Relaxed structures: P3121 Te(10-10) on P-3m1 Ge2Sb2Te5(0001)

4 cells of Te(10-10) on 7 of Ge2Sb2Te5(0001), with [1-21-3] along [1-100]; the film is strained by +4.4% and −1.6% in the plane and −0.4% along its normal. The learned potential PET-MAD placed the film on the substrate, for up to three pairs of terminations. DFT then relaxed up to 6 Å on each side of the interface, with the rest of the substrate held and the rest of the film rigid, and the same atoms of each slab alone.

The interface (Ge28Sb28Te142), relaxed in r2SCAN+rVV10:
198
Lattice="0 7.3495 0 -14.8514 -3.6748 0 0 0 69.12" pbc="T T F"
Te -12.727 -2.448 6.566
Te -14.848 1.227 6.566
Te -10.605 1.227 6.566
Te -6.362 1.227 6.566
Te -2.118 1.227 6.566
Te -8.483 4.902 6.566
Te -4.24 4.902 6.566
Sb -14.846 -3.671 8.272
Sb -12.724 0.004 8.272
Sb -8.481 0.004 8.272
Sb -4.238 0.004 8.272
Sb -10.603 3.679 8.272
Sb -6.359 3.679 8.272
Sb -2.116 3.679 8.272
Te -14.849 -1.223 10.288
Te -10.606 -1.223 10.288
Te -6.363 -1.223 10.288
Te -12.728 2.452 10.288
Te -8.484 2.452 10.288
Te -4.241 2.452 10.288
Te -2.12 6.127 10.288
Ge -12.73 -2.45 11.947
Ge -10.608 1.225 11.947
Ge -6.365 1.225 11.947
Ge -2.122 1.225 11.947
Ge -8.486 4.9 11.947
Ge -4.243 4.9 11.947
Ge 0 4.9 11.947
Te -12.73 0 13.666
Te -8.486 0 13.666
Te -4.243 0 13.666
Te 0 0 13.666
Te -10.608 3.675 13.666
Te -6.365 3.675 13.666
Te -2.122 3.675 13.666
Ge -10.608 -1.225 15.385
Ge -6.365 -1.225 15.385
Ge -12.73 2.45 15.385
Ge -8.486 2.45 15.385
Ge -4.243 2.45 15.385
Ge 0 2.45 15.385
Ge -2.122 6.125 15.385
Te -12.73 -2.45 17.044
Te -10.608 1.225 17.044
Te -6.365 1.225 17.044
Te -2.122 1.225 17.044
Te -8.486 4.9 17.044
Te -4.243 4.9 17.044
Te 0 4.9 17.044
Sb -12.73 0 19.074
Sb -8.486 0 19.074
Sb -4.243 0 19.074
Sb 0 0 19.074
Sb -10.608 3.675 19.074
Sb -6.365 3.675 19.074
Sb -2.122 3.675 19.074
Te -10.608 -1.225 20.776
Te -6.365 -1.225 20.776
Te -12.73 2.45 20.776
Te -8.486 2.45 20.776
Te -4.243 2.45 20.776
Te 0 2.45 20.776
Te -2.122 6.125 20.776
Te -12.73 -2.45 23.887
Te -10.608 1.225 23.887
Te -6.365 1.225 23.887
Te -2.122 1.225 23.887
Te -8.486 4.9 23.887
Te -4.243 4.9 23.887
Te 0 4.9 23.887
Sb -12.73 0 25.589
Sb -8.486 0 25.589
Sb -4.243 0 25.589
Sb 0 0 25.589
Sb -10.608 3.675 25.589
Sb -6.365 3.675 25.589
Sb -2.122 3.675 25.589
Te -10.608 -1.225 27.619
Te -6.365 -1.225 27.619
Te -12.73 2.45 27.619
Te -8.486 2.45 27.619
Te -4.243 2.45 27.619
Te 0 2.45 27.619
Te -2.122 6.125 27.619
Ge -12.73 -2.45 29.278
Ge -10.608 1.225 29.278
Ge -6.365 1.225 29.278
Ge -2.122 1.225 29.278
Ge -8.486 4.9 29.278
Ge -4.243 4.9 29.278
Ge 0 4.9 29.278
Te -12.73 0 30.997
Te -8.486 0 30.997
Te -4.243 0 30.997
Te 0 0 30.997
Te -10.608 3.675 30.997
Te -6.365 3.675 30.997
Te -2.122 3.675 30.997
Ge -10.608 -1.225 32.715
Ge -6.365 -1.225 32.715
Ge -12.73 2.45 32.715
Ge -8.486 2.45 32.715
Ge -4.243 2.45 32.715
Ge 0 2.45 32.715
Ge -2.122 6.125 32.715
Te -12.722 -2.436 34.392
Te -10.591 1.249 34.366
Te -6.366 1.227 34.389
Te -2.145 1.254 34.377
Te -8.482 4.898 34.384
Te -4.245 4.91 34.406
Te -0.002 4.915 34.392
Sb -12.727 0.013 36.379
Sb -8.501 -0.006 36.409
Sb -4.242 0.002 36.439
Sb -0.022 0.031 36.367
Sb -10.593 3.701 36.407
Sb -6.361 3.656 36.413
Sb -2.118 3.7 36.431
Te -12.774 2.519 38.049
Te -14.79 -1.179 38.083
Te -10.613 -1.201 38.145
Te -6.39 -1.224 38.108
Te -8.486 2.416 38.122
Te -4.233 2.475 38.149
Te -2.112 6.165 38.145
Te -8.704 4.319 41.23
Te -4.991 -0.28 41.309
Te -12.405 1.386 41.255
Te -1.554 2.286 41.378
Te -12.389 4.03 42.175
Te -1.225 4.946 42.219
Te -8.609 -0.429 42.26
Te -4.887 2.351 42.312
Te -7.569 2.717 43.232
Te -11.241 -0.123 43.314
Te -0.152 0.752 43.273
Te -3.827 5.457 43.279
Te -14.33 0.048 45.028
Te -3.203 0.974 45.045
Te -10.633 2.803 45.038
Te -6.909 5.572 45.027
Te -10.402 -1.893 46.064
Te -6.689 0.863 46.064
Te -14.114 2.701 46.064
Te -2.976 3.619 46.064
Te -13.02 -1.427 47.053
Te -9.308 1.329 47.053
Te -5.595 4.085 47.053
Te -1.882 6.841 47.053
Te -5.01 -0.382 48.851
Te -12.436 1.456 48.851
Te -1.297 2.374 48.851
Te -8.723 4.212 48.851
Te -8.545 -0.515 49.919
Te -4.832 2.241 49.919
Te -12.258 4.079 49.919
Te -1.119 4.997 49.919
Te -11.164 -0.049 50.907
Te -0.026 0.87 50.907
Te -7.451 2.707 50.907
Te -3.738 5.463 50.907
Te -14.292 0.077 52.705
Te -3.154 0.996 52.705
Te -10.58 2.833 52.705
Te -6.867 5.59 52.705
Te -10.402 -1.893 53.773
Te -6.689 0.863 53.773
Te -14.114 2.701 53.773
Te -2.976 3.619 53.773
Te -13.02 -1.427 54.762
Te -9.308 1.329 54.762
Te -5.595 4.085 54.762
Te -1.882 6.841 54.762
Te -5.01 -0.382 56.56
Te -12.436 1.456 56.56
Te -1.297 2.374 56.56
Te -8.723 4.212 56.56
Te -8.545 -0.515 57.628
Te -4.832 2.241 57.628
Te -12.258 4.079 57.628
Te -1.119 4.997 57.628
Te -11.15 -0.028 58.608
Te -0.011 0.89 58.608
Te -7.437 2.728 58.608
Te -3.724 5.484 58.608
Te -6.773 -1.652 60.456
Te -14.198 0.185 60.456
Te -3.06 1.104 60.456
Te -10.486 2.941 60.456
Te -10.281 -1.79 61.56
Te -6.569 0.966 61.56
Te -13.994 2.803 61.56
Te -2.856 3.722 61.56
Te -12.817 -1.206 62.482
Te -1.679 -0.287 62.482
Te -9.104 1.551 62.482
Te -5.392 4.307 62.482

The strained slab of P3121 Te(10-10) alone (Te72), relaxed in r2SCAN+rVV10:
72
Lattice="0 7.3495 0 -14.8514 -3.6748 0 0 0 34.56" pbc="T T F"
Te -5.018 -0.345 6.717
Te -12.443 1.492 6.717
Te -1.305 2.411 6.717
Te -8.73 4.248 6.717
Te -8.597 -0.483 7.67
Te -4.884 2.273 7.67
Te -12.31 4.111 7.67
Te -1.171 5.029 7.67
Te -11.228 -0.055 8.698
Te -0.089 0.863 8.699
Te -7.515 2.701 8.699
Te -3.802 5.457 8.699
Te -14.281 0.114 10.493
Te -3.142 1.033 10.492
Te -10.568 2.87 10.493
Te -6.855 5.627 10.493
Te -10.342 -1.83 11.518
Te -6.629 0.926 11.518
Te -14.055 2.764 11.518
Te -2.916 3.682 11.518
Te -12.961 -1.364 12.506
Te -1.823 -0.445 12.506
Te -9.248 1.392 12.506
Te -5.535 4.148 12.506
Te -4.951 -0.319 14.304
Te -12.377 1.518 14.304
Te -1.238 2.437 14.304
Te -8.664 4.275 14.304
Te -8.486 -0.452 15.372
Te -4.773 2.304 15.372
Te -12.198 4.142 15.372
Te -1.06 5.06 15.372
Te -14.818 -2.742 16.361
Te -11.105 0.014 16.361
Te -7.392 2.77 16.361
Te -3.679 5.526 16.361
Te -14.233 0.14 18.159
Te -3.094 1.059 18.159
Te -10.52 2.896 18.159
Te -6.807 5.653 18.159
Te -10.342 -1.83 19.227
Te -6.629 0.926 19.227
Te -14.055 2.764 19.227
Te -2.916 3.682 19.227
Te -12.961 -1.364 20.215
Te -1.823 -0.445 20.215
Te -9.248 1.392 20.215
Te -5.535 4.148 20.215
Te -4.951 -0.319 22.013
Te -12.377 1.518 22.013
Te -1.238 2.437 22.013
Te -8.664 4.275 22.013
Te -8.486 -0.452 23.081
Te -4.773 2.304 23.081
Te -12.198 4.142 23.081
Te -1.06 5.06 23.081
Te -14.803 -2.721 24.062
Te -11.09 0.035 24.062
Te -7.377 2.791 24.062
Te -3.665 5.547 24.062
Te -6.713 -1.589 25.909
Te -14.139 0.248 25.909
Te -3.001 1.167 25.909
Te -10.426 3.004 25.909
Te -10.222 -1.728 27.013
Te -6.509 1.029 27.013
Te -13.935 2.866 27.013
Te -2.796 3.785 27.013
Te -12.758 -1.143 27.936
Te -1.619 -0.224 27.936
Te -9.045 1.614 27.936
Te -5.332 4.37 27.936
